Relaxed structures from a DFT study of the fcc Cu(111) / 15 atomic planes of N-terminated rock-salt TiN(111) / fcc Cu(111) junction

They can include metastable forms and reference structures, such as a clean host or a free molecule. Learned potentials proposed many of the starting structures, and made any amorphous part.

One of the parted halves (Cu65N72Ti63), relaxed in r2SCAN with the first 26 atoms held:
200
Lattice="9.0703 0 0 -4.5351 7.8551 0 0 0 50" pbc="T T F"
Cu 0.073 0.074 6.5
Cu 6.702 0.678 6.5
Cu 4.26 1.282 6.5
Cu 1.818 1.887 6.5
Cu -0.624 2.491 6.5
Cu 6.004 3.095 6.5
Cu 3.562 3.699 6.5
Cu 1.12 4.304 6.5
Cu -1.322 4.908 6.5
Cu 5.306 5.512 6.5
Cu 2.864 6.116 6.5
Cu 0.422 6.721 6.5
Cu -2.02 7.325 6.5
Cu 5.306 0.275 8.572
Cu 2.864 0.88 8.572
Cu 0.422 1.484 8.572
Cu 7.05 2.088 8.572
Cu 4.608 2.692 8.572
Cu 2.166 3.297 8.572
Cu -0.276 3.901 8.572
Cu 6.353 4.505 8.572
Cu 3.911 5.109 8.572
Cu 1.469 5.713 8.572
Cu -0.973 6.318 8.572
Cu -3.415 6.922 8.572
Cu 3.213 7.526 8.572
Cu 1.467 0.475 10.641
Cu 8.095 1.074 10.64
Cu 5.641 1.678 10.628
Cu 3.197 2.292 10.638
Cu 0.763 2.891 10.643
Cu -1.679 3.482 10.637
Cu 4.949 4.097 10.635
Cu 2.511 4.711 10.631
Cu 0.069 5.304 10.629
Cu -2.368 5.903 10.629
Cu 4.266 6.519 10.637
Cu 1.815 7.122 10.628
Cu -0.632 7.722 10.627
Cu 0.086 0.08 12.731
Cu 6.678 0.691 12.7
Cu 4.213 1.283 12.696
Cu 1.788 1.895 12.739
Cu -0.635 2.471 12.731
Cu 5.971 3.079 12.706
Cu 3.538 3.718 12.714
Cu 1.129 4.311 12.707
Cu -1.319 4.869 12.702
Cu 5.316 5.495 12.707
Cu 2.883 6.142 12.699
Cu 0.419 6.718 12.692
Cu -2.028 7.295 12.698
Cu 5.238 0.308 14.707
Cu 2.778 0.794 14.734
Cu 4.533 2.696 14.749
Cu 1.535 5.754 14.714
Cu -0.954 6.244 14.709
Cu 3.177 7.616 14.74
Cu 6.996 2.148 14.785
Cu 2.199 3.287 14.827
Cu -0.186 3.88 14.753
Cu 6.364 4.462 14.771
Cu 3.935 5.137 14.773
Cu -3.445 6.852 14.78
Cu 0.389 1.47 14.897
N 2.035 0.585 16.53
N 8.092 0.599 16.5
N 0.547 3.205 16.486
N 3.558 3.209 16.48
N 6.575 3.23 16.483
N 5.049 5.82 16.473
N 5.07 0.598 16.588
N -0.992 5.827 16.579
N 2.051 5.822 16.568
Ti -0.991 2.339 17.47
Ti 2.052 2.341 17.495
Ti 5.057 2.339 17.508
Ti -2.496 4.949 17.524
Ti 0.53 4.962 17.471
Ti 3.558 4.959 17.531
Ti -3.997 7.558 17.492
Ti -0.977 7.57 17.473
Ti 2.041 7.57 17.478
N 0.527 1.468 18.804
N 3.548 1.471 18.815
N 6.587 1.475 18.808
N -0.979 4.077 18.809
N 2.041 4.075 18.811
N 5.065 4.084 18.809
N -2.503 6.704 18.814
N 0.532 6.701 18.824
N 3.558 6.707 18.812
Ti 2.043 0.594 20.017
Ti 5.067 0.597 20.018
Ti 8.091 0.591 20.013
Ti 0.526 3.213 20.013
Ti 3.559 3.215 20.028
Ti 6.573 3.212 20.024
Ti -0.987 5.831 20.019
Ti 2.042 5.824 20.022
Ti 5.063 5.826 20.03
N -0.981 2.338 21.222
N 2.039 2.338 21.223
N 5.065 2.335 21.227
N -2.49 4.958 21.227
N 0.529 4.958 21.224
N 3.55 4.958 21.229
N -4.005 7.578 21.223
N -0.981 7.575 21.224
N 2.04 7.576 21.223
Ti 0.528 1.466 22.436
Ti 3.552 1.465 22.43
Ti 6.578 1.469 22.431
Ti -0.98 4.083 22.431
Ti 2.042 4.082 22.431
Ti 5.065 4.085 22.426
Ti -2.497 6.704 22.43
Ti 0.529 6.702 22.43
Ti 3.553 6.705 22.43
N 2.042 0.594 23.653
N 5.065 0.594 23.652
N 8.087 0.594 23.653
N 0.529 3.214 23.653
N 3.554 3.213 23.655
N 6.575 3.213 23.655
N -0.983 5.832 23.653
N 2.04 5.831 23.653
N 5.064 5.83 23.655
Ti -0.981 2.339 24.866
Ti 2.038 2.34 24.866
Ti 5.064 2.339 24.87
Ti -2.492 4.959 24.869
Ti 0.528 4.959 24.868
Ti 3.551 4.96 24.87
Ti -4.005 7.581 24.867
Ti -0.983 7.578 24.868
Ti 2.042 7.578 24.867
N 0.529 1.468 26.072
N 3.552 1.469 26.071
N 6.576 1.469 26.071
N -0.983 4.086 26.071
N 2.042 4.086 26.071
N 5.064 4.087 26.07
N -2.495 6.704 26.071
N 0.529 6.705 26.071
N 3.553 6.705 26.071
Ti 2.042 0.595 27.287
Ti 5.064 0.594 27.289
Ti 8.086 0.594 27.287
Ti 0.529 3.215 27.287
Ti 3.554 3.214 27.289
Ti 6.574 3.215 27.289
Ti -0.983 5.833 27.289
Ti 2.04 5.832 27.289
Ti 5.064 5.831 27.29
N -0.982 2.341 28.508
N 2.039 2.341 28.509
N 5.064 2.341 28.509
N -2.494 4.96 28.509
N 0.528 4.959 28.509
N 3.552 4.96 28.509
N -4.006 7.579 28.508
N -0.983 7.578 28.509
N 2.041 7.578 28.509
Ti 0.529 1.47 29.742
Ti 3.553 1.47 29.738
Ti 6.575 1.471 29.738
Ti -0.984 4.089 29.738
Ti 2.043 4.089 29.737
Ti 5.064 4.089 29.737
Ti -2.495 6.705 29.737
Ti 0.529 6.707 29.737
Ti 3.552 6.706 29.738
N 2.04 0.596 30.849
N 5.063 0.596 30.85
N 8.088 0.596 30.849
N 0.528 3.213 30.849
N 6.576 3.214 30.85
N -0.983 5.833 30.85
N 2.04 5.832 30.85
N 3.552 3.213 30.85
N 5.064 5.833 30.85
Ti -0.983 2.342 32.394
Ti 2.04 2.342 32.393
Ti 5.063 2.342 32.393
Ti -2.495 4.961 32.393
Ti 0.528 4.961 32.393
Ti 3.552 4.96 32.393
Ti -4.007 7.579 32.394
Ti -0.983 7.579 32.393
Ti 2.04 7.579 32.393
N 0.528 1.469 33.128
N 3.552 1.469 33.128
N 6.575 1.469 33.127
N -0.983 4.088 33.127
N 2.04 4.088 33.128
N 5.063 4.087 33.128
N -2.495 6.706 33.128
N 0.528 6.706 33.128
N 3.552 6.706 33.128

One of the parted halves (Cu65), relaxed in r2SCAN with the first 26 atoms held:
65
Lattice="9.0703 0 0 -4.5351 7.8551 0 0 0 50" pbc="T T F"
Cu 0.704 0.461 41.156
Cu 7.332 1.065 41.156
Cu 4.89 1.669 41.156
Cu 2.448 2.274 41.156
Cu 0.006 2.878 41.156
Cu 6.635 3.482 41.156
Cu 4.193 4.086 41.156
Cu 1.751 4.691 41.156
Cu -0.691 5.295 41.156
Cu -3.133 5.899 41.156
Cu 3.495 6.503 41.156
Cu 1.053 7.107 41.156
Cu -1.389 7.712 41.156
Cu 8.379 0.058 43.228
Cu 5.937 0.662 43.228
Cu 3.495 1.267 43.228
Cu 1.053 1.871 43.228
Cu -1.389 2.475 43.228
Cu 5.239 3.079 43.228
Cu 2.797 3.683 43.228
Cu 0.355 4.288 43.228
Cu -2.087 4.892 43.228
Cu 4.541 5.496 43.228
Cu 2.099 6.1 43.228
Cu -0.343 6.705 43.228
Cu -2.785 7.309 43.228
Cu 0.705 0.449 34.98
Cu 7.334 1.054 34.98
Cu 4.892 1.657 34.981
Cu 2.449 2.262 34.98
Cu 0.008 2.866 34.98
Cu 6.635 3.47 34.98
Cu 4.194 4.074 34.98
Cu 1.752 4.679 34.98
Cu -0.691 5.283 34.98
Cu -3.132 5.887 34.98
Cu 3.496 6.492 34.98
Cu 1.054 7.096 34.98
Cu -1.388 7.7 34.98
Cu 8.382 0.05 37.03
Cu 5.94 0.654 37.03
Cu 3.497 1.258 37.03
Cu 1.055 1.862 37.03
Cu -1.387 2.467 37.03
Cu 5.241 3.071 37.03
Cu 2.8 3.675 37.03
Cu 0.357 4.279 37.03
Cu -2.085 4.884 37.03
Cu 4.543 5.488 37.03
Cu 2.102 6.092 37.03
Cu -0.34 6.697 37.03
Cu -2.782 7.3 37.03
Cu 4.542 0.255 39.094
Cu 2.1 0.86 39.094
Cu -0.342 1.464 39.094
Cu 6.287 2.068 39.094
Cu 3.845 2.672 39.094
Cu 1.403 3.277 39.093
Cu -1.04 3.881 39.094
Cu 5.589 4.485 39.093
Cu 3.147 5.089 39.094
Cu 0.705 5.693 39.094
Cu -1.737 6.298 39.093
Cu 4.891 6.902 39.094
Cu 2.449 7.507 39.094
